Relaxed surfaces of PdNiAl2 (Fm-3m)

Miller indices refer to the conventional cell with roughly a = 5.9 Å. A slab's termination, or an adsorbate's site, needn't be the most stable one. Unless it was free, the lattice is the bulk crystal's, which may come from another functional.

A (110) slab (8 Al, 4 Ni and 4 Pd atoms), relaxed in RPBE:
16
Lattice="4.265 0 0 0 6.0316 0 0 0 20.6775" pbc="T T F"
Pd 0 0 7.138
Al 2.132 1.557 7.104
Al 2.132 4.475 7.104
Ni 0 3.016 7.283
Al 0 1.493 9.211
Al 0 4.539 9.211
Ni 2.132 0 9.329
Pd 2.132 3.016 9.368
Pd 0 0 11.309
Ni 0 3.016 11.349
Al 2.132 1.523 11.467
Al 2.132 4.509 11.467
Ni 2.132 0 13.395
Pd 2.132 3.016 13.54
Al 0 1.459 13.573
Al 0 4.573 13.573

A (110) slab with H added as an adsorbate (16 Al, 1 H, 8 Ni and 8 Pd atoms), relaxed in RPBE with the first 16 atoms held:
33
Lattice="4.265 6.0316 0 -4.265 6.0316 0 0 0 20.6775" pbc="T T F"
Pd 0 0 5.888
Al -2.132 4.475 5.854
Al 2.132 4.475 5.854
Pd 0 6.032 5.888
Al -2.132 7.588 5.854
Al 2.132 7.588 5.854
Ni 0 3.016 6.033
Ni 0 9.047 6.033
Al 0 1.493 7.961
Al 0 4.539 7.961
Al 0 7.525 7.961
Al 0 10.57 7.961
Pd -2.132 3.016 8.118
Pd 2.132 3.016 8.118
Ni -2.132 6.032 8.079
Ni 2.132 6.032 8.079
Ni -0.014 3 10.117
Pd -0.023 6.026 10.077
Pd 4.252 6.034 10.075
Ni -0.016 9.038 10.12
Al -2.15 4.516 10.231
Al 2.114 4.486 10.234
Al -2.147 7.55 10.189
Al 2.112 7.552 10.217
Ni 2.114 5.998 12.154
Ni -2.153 6.104 12.208
Al -0.099 1.444 12.299
Pd -2.143 3.05 12.309
Al -0.01 4.576 12.34
Al 0.053 7.48 12.303
Pd -2.127 8.982 12.345
Al -0.03 10.589 12.325
H -2.67 7.317 13.231

A (110) slab with H added as an adsorbate (16 Al, 1 H, 8 Ni and 8 Pd atoms), relaxed in RPBE with the first 16 atoms held:
33
Lattice="4.265 6.0316 0 -4.265 6.0316 0 0 0 20.6775" pbc="T T F"
Pd 0 0 5.888
Al -2.132 4.475 5.854
Al 2.132 4.475 5.854
Pd 0 6.032 5.888
Al -2.132 7.588 5.854
Al 2.132 7.588 5.854
Ni 0 3.016 6.033
Ni 0 9.047 6.033
Al 0 1.493 7.961
Al 0 4.539 7.961
Al 0 7.525 7.961
Al 0 10.57 7.961
Pd -2.132 3.016 8.118
Pd 2.132 3.016 8.118
Ni -2.132 6.032 8.079
Ni 2.132 6.032 8.079
Ni 0.016 3.015 10.102
Pd -4.214 6.032 10.08
Pd 0.029 6.032 10.068
Ni 0.016 9.048 10.102
Al -2.101 4.509 10.232
Al 2.168 4.516 10.204
Al 2.168 7.548 10.204
Al -2.101 7.554 10.232
Ni 2.18 6.032 12.124
Ni -2.073 6.032 12.233
Al 0.023 1.453 12.336
Pd 2.146 3.046 12.292
Al 0.035 4.571 12.309
Al 0.035 7.492 12.309
Pd 2.146 9.018 12.292
Al 0.023 10.611 12.336
H -0.946 6.032 13.361
